Relaxed surfaces of Hg2MgZnS4 (Pmn21)

Miller indices refer to the conventional cell with roughly a = 8.1 Å, b = 7.0 Å, c = 6.6 Å. A slab's termination, or an adsorbate's site, needn't be the most stable one. Unless it was free, the lattice is the bulk crystal's, which may come from another functional.

A (010) slab (8 Hg, 4 Mg, 16 S and 4 Zn atoms), relaxed in r2SCAN:
32
Lattice="6.6287 0 0 0 8.0756 0 0 0 25.8926" pbc="T T F"
S 3.973 1.958 7.017
S 3.973 6.118 7.017
Hg 6.256 1.998 7.743
Hg 6.256 6.078 7.743
Zn 3.399 0 8.131
Mg 3.4 4.038 8.184
S 1.034 0 8.401
S 0.948 4.038 8.494
S 4.282 0 10.36
S 4.384 4.038 10.472
Mg 0.101 0 10.679
Zn 0.096 4.038 10.695
Hg 3.365 2.01 11.644
Hg 3.365 6.066 11.644
S 0.807 2.084 11.763
S 0.807 5.992 11.763
S 4.122 1.954 14.129
S 4.122 6.121 14.129
Hg 0.051 2.028 14.248
Hg 0.051 6.047 14.248
Zn 3.411 0 15.197
Mg 3.415 4.038 15.214
S 1.07 0 15.42
S 0.967 4.038 15.532
S 4.262 0 17.398
S 4.349 4.038 17.492
Mg 0.085 0 17.709
Zn 0.085 4.038 17.762
Hg 2.941 2.04 18.149
Hg 2.941 6.036 18.149
S 0.659 2.08 18.875
S 0.659 5.996 18.875

A (110) slab (8 Hg, 4 Mg, 16 S and 4 Zn atoms), relaxed in r2SCAN:
32
Lattice="6.6287 0 0 0 10.6842 0 0 0 24.0402" pbc="T T F"
S 1.065 10.112 7.07
S 4.006 7.525 7.622
Hg 6.264 8.318 7.794
Zn 3.095 9.574 7.82
S 0.745 3.099 8.245
S 4.282 0.59 8.835
Mg 0.126 0.837 8.842
Hg 3.029 2.761 8.973
S 0.923 7.042 9.831
Mg 3.369 6.796 9.873
Hg 0.114 4.644 10.109
S 4.151 4.518 10.396
S 0.817 10.594 11.059
Hg 3.397 10.563 11.277
Zn 0.096 8.377 11.53
S 4.374 8.264 11.573
Zn 3.41 3.835 12.51
S 1.06 3.949 12.467
Hg 0.083 1.649 12.763
S 4.131 1.618 12.982
S 0.837 7.695 13.644
Hg 3.428 7.568 13.931
S 4.237 5.17 14.21
Mg 0.055 5.417 14.167
Hg 6.344 9.452 15.067
Mg 3.44 0.691 15.198
S 0.968 0.938 15.205
S 4.06 9.113 15.796
Zn 6.41 2.639 16.221
Hg 2.95 3.895 16.246
S 0.691 4.688 16.418
S 4.379 2.1 16.97

A (120) slab (16 Hg, 8 Mg, 32 S and 8 Zn atoms), relaxed in r2SCAN:
64
Lattice="6.6287 0 0 0 17.6011 0 0 0 28.1428" pbc="T T F"
S 3.987 4.49 7.126
S 1.059 7.145 7.382
Hg 6.208 5.274 7.488
Zn 3.084 6.386 7.929
S 4.023 0.732 8.686
Mg 3.379 3.044 9.034
S 0.948 3.425 9.11
Hg 6.282 1.333 9.223
S 4.272 7.764 9.352
Mg 0.117 7.972 9.495
S 0.721 10.312 9.576
Hg 3.022 9.798 10.146
S 3.992 14.793 10.2
Zn 3.399 17.016 10.487
S 1.038 17.223 10.636
Hg 6.288 15.151 10.816
S 4.397 4.094 11.051
Zn 0.128 4.223 11.154
S 0.813 6.458 11.353
Hg 3.385 6.372 11.466
Hg 0.077 11.095 11.862
S 4.115 11.085 12.012
Mg 3.37 13.464 12.132
S 0.922 13.51 12.321
S 4.289 0.33 12.528
Mg 0.12 0.481 12.743
S 0.829 2.835 12.919
Hg 3.4 2.673 12.962
Hg 0.098 7.487 13.612
S 4.137 7.53 13.597
Zn 3.392 9.779 13.81
S 1.048 9.834 13.894
S 4.363 14.253 14.248
Zn 0.077 14.307 14.333
S 0.822 16.556 14.546
Hg 3.412 16.599 14.531
S 4.144 3.65 15.224
Hg 0.086 3.813 15.181
Mg 3.434 6.004 15.4
S 0.975 6.156 15.614
S 4.237 10.577 15.822
Mg 0.056 10.623 16.01
S 0.8 13.001 16.131
Hg 3.391 12.991 16.281
Hg 0.071 0.114 16.677
S 4.127 0.028 16.79
Zn 3.442 2.262 16.989
S 1.083 2.391 17.092
Hg 2.973 8.936 17.327
S 4.352 6.863 17.507
Zn 0.084 7.071 17.655
S 0.678 9.293 17.942
Hg 6.336 14.289 17.997
S 4.035 13.774 18.566
Mg 3.431 16.115 18.648
S 0.958 16.323 18.791
Hg 2.968 5.152 18.92
S 4.263 3.061 19.033
Mg 0.065 3.442 19.109
S 0.709 5.753 19.457
Zn 6.399 0.099 20.214
Hg 2.893 1.212 20.655
S 4.374 16.942 20.76
S 0.672 1.996 21.017

A (100) slab (8 Hg, 4 Mg, 16 S and 4 Zn atoms), relaxed in r2SCAN with the first 16 atoms held:
32
Lattice="6.6287 0 0 0 6.9954 0 0 0 28.5113" pbc="T T F"
S 0.731 2.253 11.198
Hg 6.604 4.707 11.249
Hg 3.29 2.289 11.264
S 4.046 4.742 11.316
S 4.202 0.987 13.276
Mg 0.021 1.136 13.276
Zn 3.33 5.812 13.276
S 0.995 5.893 13.276
S 4.046 4.742 15.236
Hg 3.29 2.289 15.287
Hg 6.604 4.707 15.302
S 0.731 2.253 15.354
S 4.309 1.103 17.314
Zn 0.016 1.183 17.314
Mg 3.336 5.859 17.314
S 0.888 6.008 17.314
S 4.036 4.972 7.139
S 0.714 2.058 7.227
Hg 2.969 2.849 7.622
Hg 6.284 4.208 7.638
S 4.289 1.193 9.175
S 0.865 5.944 9.187
Zn 0.006 1.124 9.253
Mg 3.326 5.955 9.27
S 0.778 2.258 19.246
Hg 0.082 4.738 19.45
S 4.093 4.745 19.365
Hg 3.385 2.246 19.468
Mg 6.456 0.772 20.9
Zn 3.126 6.176 20.877
S 4.179 1.056 21.544
S 1.011 5.799 21.535
